Relaxed surfaces of BaGa2Se2S2 (Cccm)

Miller indices refer to the conventional cell with roughly a = 6.2 Å, b = 11.3 Å, c = 11.5 Å. A slab's termination, or an adsorbate's site, needn't be the most stable one. Unless it was free, the lattice is the bulk crystal's, which may come from another functional.

A (011) slab (6 Ba, 12 Ga, 12 S and 12 Se atoms), relaxed in r2SCAN+rVV10:
42
Lattice="6.145 0 0 0 15.7126 0 0 0 26.2562" pbc="T T F"
Se 1.786 4.519 7.817
Se 1.286 12.375 7.817
S 4.83 7.061 8.005
S 4.387 14.917 8.005
Ga 0.153 5.703 9.107
Ga 2.919 13.559 9.107
Ga 3.299 5.84 9.166
Ga 5.918 13.696 9.166
Ba 3.112 1.875 9.312
Ba 6.105 9.731 9.312
S 4.767 4.494 10.356
S 4.451 12.35 10.356
Se 1.661 7.063 10.469
Se 1.411 14.919 10.469
Se 4.543 0.462 11.87
S 1.556 3.009 11.898
Se 4.675 8.318 11.87
S 1.516 10.866 11.898
Ga 0.041 1.728 13.051
Ba 0.133 5.708 13.128
Ga 3.031 9.584 13.051
Ba 2.94 13.564 13.128
Ga 3.031 1.831 13.205
Ga 0.041 9.687 13.205
S 1.516 0.549 14.358
Se 4.675 3.097 14.386
S 1.556 8.406 14.358
Se 4.543 10.953 14.386
Se 1.661 4.352 15.787
Se 1.411 12.208 15.787
S 4.767 6.921 15.9
S 4.451 14.778 15.9
Ba 6.105 1.684 16.944
Ba 3.112 9.54 16.944
Ga 3.299 5.575 17.09
Ga 0.153 5.712 17.149
Ga 5.918 13.432 17.09
Ga 2.919 13.569 17.149
S 4.83 4.354 18.251
S 4.387 12.21 18.251
Se 1.786 6.897 18.439
Se 1.286 14.753 18.439

A (131) slab (8 Ba, 16 Ga, 16 S and 16 Se atoms), relaxed in r2SCAN+rVV10:
56
Lattice="10.7352 0 0 5.2763 11.6484 0 0 0 26.4899" pbc="T T F"
S 2.929 1.548 8.136
Se 9.272 9.19 8.241
Ga 4.242 3.328 8.272
Ba 10.824 6.395 8.305
S 5.64 7.422 8.327
Se 6.479 3.297 8.397
Se 10.063 3.217 8.508
Ga 7.059 9.118 8.702
Se 12.727 9.072 8.751
S 2.853 4.911 9.079
Ga 1.569 2.948 9.32
S 5.635 10.74 9.291
Ga 4.286 8.894 9.433
Ba 5.626 0.158 9.467
Ga 9.578 2.672 10.791
Ba 5.664 5.471 10.888
Ga 12.376 8.49 11.104
S 8.358 0.758 11.203
S 11.051 6.605 11.344
Se 1.131 2.427 11.623
Se 4.801 2.394 11.741
Se 3.904 8.227 11.758
Se 7.418 8.222 11.758
S 8.365 4.11 12.125
S 11.022 9.972 12.218
Ga 9.703 8.119 12.417
Ga 7.128 2.204 12.485
Ba 5.62 10.989 12.511
Ga 4.337 1.779 14.004
Ba 11.122 4.642 13.979
Ga 7.039 7.512 14.073
S 5.72 5.659 14.272
S 8.377 11.521 14.365
Se 6.664 1.589 14.749
Se 9.323 7.409 14.732
Se 12.837 7.404 14.732
Se 10.335 1.556 14.867
S 5.69 9.026 15.146
S 3.107 3.224 15.287
Ga 4.365 7.141 15.386
Ba 11.078 10.159 15.602
Ga 1.887 1.311 15.699
Ba 5.839 3.824 17.023
Ga 12.455 6.737 17.057
Ga 9.896 1.035 17.17
S 11.106 4.891 17.199
S 13.889 10.719 17.411
Se 4.015 6.559 17.739
Ga 9.682 6.513 17.788
Se 1.402 0.765 17.982
Se 4.987 0.686 18.092
Ga 7.223 0.654 18.218
Se 7.47 6.441 18.249
S 11.102 8.209 18.163
Ba 5.918 9.235 18.185
S 8.536 2.434 18.354

A (112) slab (6 Ba, 12 Ga, 12 S and 12 Se atoms), relaxed in r2SCAN+rVV10:
42
Lattice="6.3024 0 0 -0.3109 15.5213 0 0 0 26.1993" pbc="T T F"
Se 1.465 11.483 7.594
S 4.832 8.763 8.085
Se 0.098 2.849 8.408
S 3.069 5.441 8.437
Ga 2.375 3.457 8.71
Ga -0.191 10.498 8.714
Ba -0.091 6.101 9.167
Ba 2.935 13.596 9.377
Se 3.183 1.508 9.79
S -0.204 14.592 9.913
Ga 0.735 1.273 10.086
Ga 3.918 9.113 10.124
S 4.83 11.206 10.507
Se 1.595 8.744 10.555
Se 4.785 7.517 11.789
S 1.605 5.01 11.886
Ga 5.47 14.952 12.093
Ga 2.473 7.113 12.181
S 0.131 1.618 12.284
Se 3.069 14.634 12.46
Ba 3.292 2.408 13.004
Ba 0.015 10.088 13.195
Se -0.073 13.383 13.739
S 3.176 10.878 13.915
Ga 0.834 5.383 14.019
Ga 3.828 13.065 14.106
S 1.701 7.486 14.313
Se 4.824 4.979 14.41
Se 1.711 3.752 15.645
S 4.779 1.29 15.693
Ga 5.691 3.383 16.075
Ga 2.572 11.223 16.113
S 3.199 13.425 16.286
Se 0.124 10.988 16.409
Ba 0.06 14.422 16.822
Ba 3.398 6.395 17.032
Ga 3.497 1.998 17.485
Ga 0.932 9.039 17.489
S 0.238 7.055 17.763
Se 3.209 9.647 17.792
S 4.777 3.733 18.114
Se 1.842 1.013 18.605

A (135) slab (12 Ba, 24 Ga, 24 S and 24 Se atoms), relaxed in r2SCAN+rVV10:
84
Lattice="10.7352 0 0 4.9113 19.3342 0 0 0 26.7756" pbc="T T F"
Se 10.016 2.09 7.895
Se 12.078 11.753 7.991
S 13.278 17.708 8.232
S 10.559 8.062 8.348
Ba 4.998 15.717 8.6
Ga 1.366 1.652 8.917
Ga 3.47 11.482 8.951
Ga 9.479 0.121 9.182
S 2.82 3.165 9.243
Ga 11.843 9.651 9.308
Ba 10.968 5.028 9.36
S 5.136 12.763 9.371
Se 9.659 18.729 9.471
Se 3.435 9.223 9.623
Se 6.964 9.009 9.711
Se 5.984 18.782 9.699
Ga 11.905 18.052 10.042
S 7.825 15.229 10.067
S 5.335 5.441 10.187
Ga 9.23 8.491 10.158
Ba 10.365 13.152 10.385
S 8.183 0.428 11.04
Ga 9.104 16.969 10.963
Ba 5.325 2.294 11.066
Ga 6.642 7.059 11.088
S 10.557 10.086 11.194
Se 11.357 16.146 11.441
Se 8.95 6.486 11.526
Se 4.304 16.238 11.618
Se 1.828 6.522 11.701
S 10.862 2.967 11.95
Ga 4.12 5.883 12.038
Ba 5.247 10.601 12.038
S 13.217 12.598 11.986
Ga 6.628 15.544 12.015
Ga 3.801 14.252 12.853
S 7.874 17.232 12.896
Ba 5.148 19.148 12.928
Ga 1.446 4.51 13.038
S 5.422 7.496 13.024
Se 7.2 3.93 13.312
Se 6.118 13.568 13.266
Se 3.718 3.948 13.463
Se 9.711 13.644 13.51
Ga 9.472 3.368 13.737
S 5.496 0.382 13.751
Ba 10.681 8.064 13.848
S 7.955 9.979 13.879
Ga 12.028 12.96 13.923
Ga 6.797 1.995 14.738
Ba 10.582 16.611 14.738
S 10.791 4.911 14.826
Ga 9.201 11.668 14.76
S 13.347 14.614 14.789
Se 9.09 1.356 15.074
Se 1.968 1.391 15.25
Se 11.525 10.974 15.158
Se 4.472 11.066 15.335
S 5.272 17.126 15.581
Ga 4.276 0.818 15.688
Ba 5.593 5.584 15.71
S 2.735 7.45 15.735
Ga 6.725 10.243 15.813
Ba 5.464 14.06 16.391
S 5.582 2.437 16.589
Ga 6.599 18.721 16.617
Ga 3.924 9.16 16.734
S 8.004 11.983 16.709
Se 9.845 8.43 17.077
Se 8.865 18.203 17.064
Se 12.394 17.989 17.152
Se 6.17 8.483 17.304
Ba 10.685 2.849 17.416
S 10.693 14.449 17.405
S 8.098 4.712 17.533
Ga 14.721 17.561 17.467
Ga 12.174 7.757 17.594
Ga 12.359 15.73 17.825
Ga 9.552 6.225 17.859
Ba 10.831 11.495 18.176
S 5.27 19.15 18.427
S 2.551 9.504 18.544
Se 14.486 15.458 18.785
Se 11.637 5.788 18.881

A (132) slab (8 Ba, 16 Ga, 16 S and 16 Se atoms), relaxed in r2SCAN+rVV10:
56
Lattice="10.7352 0 0 -0.1825 12.8628 0 0 0 26.8051" pbc="T T F"
Se 10.015 4.203 7.843
Ba 0.081 7.385 8.184
S 2.773 5.774 8.643
S 5.499 8.182 8.593
Se 9.119 9.989 8.87
Ga 1.371 4.202 8.96
Ga 6.922 9.749 9.339
Se 1.866 9.822 9.378
S 8.289 1.048 9.709
Ga 9.434 2.981 9.857
Ga 4.147 9.404 9.986
S 5.508 11.218 10.258
Se 4.662 2.447 10.471
Se 1.033 2.584 10.615
Ba 5.288 5.678 10.647
Ba -0.099 12.186 10.774
Ga 6.933 2.1 11.209
S 0.134 6.746 11.225
S 8.14 4.096 11.387
Ga 1.471 8.617 11.477
Se 7.227 8.176 12.043
Se 3.727 8.23 12.095
Ga 4.134 1.458 12.582
Ga 9.512 7.928 12.643
S 2.711 12.368 12.592
S 0.099 9.774 12.913
Se 6.448 1.051 13.327
Ba 0.137 4.2 13.378
Ba 5.505 10.726 13.427
Se 10.111 1.012 13.478
S 5.543 5.153 13.892
Ga 1.69 0.606 14.223
S 2.93 2.559 14.213
Ga 6.864 6.999 14.162
Se 1.914 6.697 14.71
Se 9.149 6.75 14.762
Ga 4.17 6.309 15.328
S 8.237 10.83 15.418
S 5.508 8.181 15.58
Ga 9.444 12.827 15.597
Ba 5.74 2.741 16.031
Ba 0.353 9.248 16.158
Se 4.608 12.342 16.19
Se 0.98 12.479 16.334
S 0.133 3.708 16.547
Ga 1.494 5.523 16.819
Ga 6.943 11.945 16.948
S 8.27 1.015 17.097
Se 3.776 5.104 17.427
Ga 9.455 5.177 17.466
Ga 4.271 10.724 17.845
Se 7.258 4.938 17.935
S 0.142 6.744 18.212
S 2.868 9.152 18.162
Ba 5.561 7.542 18.621
Se 6.362 10.723 18.962

A (111) slab (6 Ba, 12 Ga, 12 S and 12 Se atoms), relaxed in r2SCAN+rVV10:
42
Lattice="6.3024 0 0 2.9958 12.4318 0 0 0 28.7837" pbc="T T F"
Se 4.746 9.937 7.512
Se 3.094 3.417 7.661
Ba 3.262 0.098 8.502
Ga 1.079 3.127 8.57
S 6.401 1.116 8.812
S 1.822 7.474 8.818
Ga 3.082 9.339 8.862
S 6.462 4.287 10.265
S 8.116 10.544 10.366
Ba 3.366 5.3 10.549
Ga 7.229 8.43 10.661
Ga 5.716 2.151 10.76
Se 3.336 2.001 11.17
Se 4.91 8.208 11.199
Se 1.793 7.38 12.711
Se 6.511 1.167 12.782
Ga 4.112 1 13.197
Ga 5.789 7.184 13.268
Ba 3.29 10.279 13.262
S 4.921 5.087 13.608
S 6.446 11.281 13.631
S 3.474 2.005 15.153
S 4.999 8.199 15.175
Ba 6.63 3.007 15.521
Ga 4.131 6.102 15.516
Ga 5.808 12.286 15.587
Se 3.409 12.119 16.002
Se 1.824 5.906 16.072
Se 5.01 5.078 17.585
Se 6.584 11.285 17.613
Ga 4.204 11.135 18.024
Ga 2.692 4.855 18.123
Ba 6.554 7.986 18.235
S 1.804 2.741 18.418
S 3.458 8.999 18.519
Ga 6.838 3.947 19.922
S 1.796 5.812 19.966
S 3.519 12.17 19.971
Ga 2.539 10.159 20.214
Ba 3.662 0.756 20.281
Se 6.826 9.869 21.123
Se 5.174 3.349 21.272

A (223) slab (10 Ba, 20 Ga, 20 S and 20 Se atoms), relaxed in r2SCAN+rVV10:
70
Lattice="6.3024 0 0 2.6849 27.6068 0 0 0 27.4936" pbc="T T F"
Se 4.394 24.282 7.571
S 7.814 21.615 8.451
Se 3.054 2.379 8.773
Ga 2.772 23.434 8.836
Ba 5.926 26.587 9.06
S 6.092 18.385 9.229
Se 3.135 15.797 9.5
Ga 1.045 1.933 9.636
S 2.749 27.523 9.558
Ga 5.408 16.445 9.737
Se 4.784 8.791 9.757
Ba 2.923 19.127 9.865
Ga 6.903 22.224 10.428
S 7.803 24.351 10.538
S 1.814 6.218 10.606
Se 4.58 21.931 10.908
Ga 3.154 7.982 11.047
Ba 6.302 11.162 11.132
Se 6.221 14.651 11.059
Ga 3.776 14.457 11.369
S 6.428 2.809 11.492
S 3.162 12.246 11.495
Ga 5.667 0.624 11.641
Ba 3.342 3.764 11.888
Se 3.294 0.381 12.04
Se 7.777 20.862 12.283
Ga 0.888 6.858 12.559
S 1.849 8.949 12.7
S 4.605 18.399 12.703
Ga 5.464 20.525 12.725
Se 4.885 6.546 13.064
Ba 2.979 23.597 13.356
S 3.17 15.101 13.5
Se 2.853 26.936 13.479
Ga 2.547 12.905 13.605
Ga 6.751 26.667 13.889
Se 6.445 12.637 14.015
S 6.128 24.472 13.994
Ba 6.319 15.976 14.138
Se 1.729 5.419 14.43
S 4.764 3.017 14.793
Ga 3.834 19.047 14.769
S 4.693 21.173 14.79
Ga 5.725 5.107 14.935
Se 7.824 18.711 15.211
Se 3.32 11.585 15.454
Ba 3.271 8.202 15.606
Ga 7.249 11.341 15.852
S 6.488 9.157 16.001
S 6.136 27.327 15.999
Ga 5.522 25.115 16.125
Ba 0.311 0.803 16.361
Ga 3.459 3.983 16.446
Se 3.077 24.922 16.435
Se 4.718 17.642 16.586
S 4.799 5.748 16.888
S 1.496 15.221 16.956
Ga 2.395 17.348 17.065
Ba 6.375 20.445 17.628
Se 1.829 3.174 17.737
Ga 3.89 23.128 17.756
Ga 5.568 10.032 17.858
S 6.549 12.049 17.935
Se 6.163 23.775 17.993
S 3.206 21.187 18.264
Ba 3.372 12.985 18.434
Se 3.559 9.587 18.721
Ga 6.526 16.139 18.658
S 7.787 17.958 19.043
Se 4.904 15.291 19.923

A (122) slab (14 Ba, 28 Ga, 28 S and 28 Se atoms), relaxed in r2SCAN+rVV10:
98
Lattice="15.7126 0 0 7.7086 14.5858 0 0 0 27.9654" pbc="T T F"
Se 11.154 13.234 7.866
S 12.502 5.869 8.129
Se 12.404 1.849 8.21
S 11.154 9.346 8.33
Ba 13.696 11.203 8.44
Ga 10.182 11.215 8.641
Ga 13.189 3.836 8.87
Se 7.183 8.627 9.404
S 0.818 1.289 9.518
Se 15.096 8.546 9.692
Se 16.574 11.8 9.748
Ga 9.857 14.073 9.734
S 8.509 1.256 9.761
Ba 9.918 6.706 9.786
S 7.292 4.725 9.908
Ga 13.806 6.508 9.873
Ba 21.496 14.263 9.983
Se 8.489 12.019 10.053
S 14.884 4.532 10.204
Ga 6.31 6.58 10.219
Ga 16.95 13.886 10.529
Se 3.24 4.04 11.008
S 20.425 11.286 11.227
Ga 1.992 2.001 11.338
Se 11.171 3.966 11.294
S 12.573 11.161 11.347
Ga 9.896 1.974 11.429
Ga 6.036 9.411 11.352
Ba 5.959 2.256 11.479
S 3.355 0.113 11.583
Ga 13.747 9.178 11.636
Se 4.658 7.378 11.703
Ba 17.68 9.379 11.65
Se 12.471 7.2 11.838
S 18.724 14.552 11.788
S 8.721 6.57 12.931
Se 15.027 13.914 12.888
Se 22.917 13.877 12.894
Ga 17.873 4.685 13.036
S 16.53 6.566 13.015
Ga 13.885 11.835 13.094
Ga 21.601 11.826 13.125
Ba 9.878 11.91 13.082
Ga 9.836 4.591 13.25
Ba 13.867 4.551 13.224
S 7.201 9.954 13.263
Se 8.609 2.549 13.439
Se 16.546 2.629 13.363
S 15.036 9.893 13.411
Se 11.254 9.228 14.526
S 4.826 1.885 14.555
Se 19.029 9.148 14.603
S 12.661 1.823 14.702
Ba 5.995 7.226 14.741
Ga 10.026 7.186 14.715
Ga 21.682 14.537 14.84
Ga 17.702 7.092 14.929
Ga 13.685 14.528 14.871
Ba 17.693 14.453 14.883
S 3.333 5.211 14.95
S 11.141 5.207 15.035
Se 12.544 12.449 15.077
Se 20.366 12.486 15.071
Se 7.391 4.578 16.127
S 8.847 11.811 16.177
Ba 2.183 2.399 16.315
Ga 6.115 2.6 16.33
Se 15.204 4.399 16.262
S 16.507 11.664 16.382
Ba 13.904 9.521 16.486
Ga 9.967 9.803 16.536
S 7.289 0.617 16.618
Ga 13.826 2.367 16.614
Ga 17.871 9.776 16.627
S 15.15 0.492 16.739
Se 8.692 7.811 16.671
Se 16.623 7.737 16.958
Ga 10.621 12.477 17.437
Ga 13.553 5.197 17.746
S 4.978 7.246 17.762
Se 19.082 14.344 17.913
Ba 21.788 12.1 17.982
Ga 6.056 5.27 18.093
S 12.57 7.052 18.058
Ba 9.945 5.072 18.179
S 11.354 10.521 18.204
Ga 17.714 12.29 18.231
Se 10.997 14.563 18.217
Se 4.767 3.232 18.274
S 19.044 10.488 18.448
Se 12.679 3.15 18.562
Ga 6.673 7.941 19.095
Ga 9.68 0.562 19.324
Ba 6.166 0.574 19.526
S 8.708 2.431 19.636
S 7.36 5.909 19.836
Se 7.458 9.929 19.755
Se 16.417 13.129 20.1
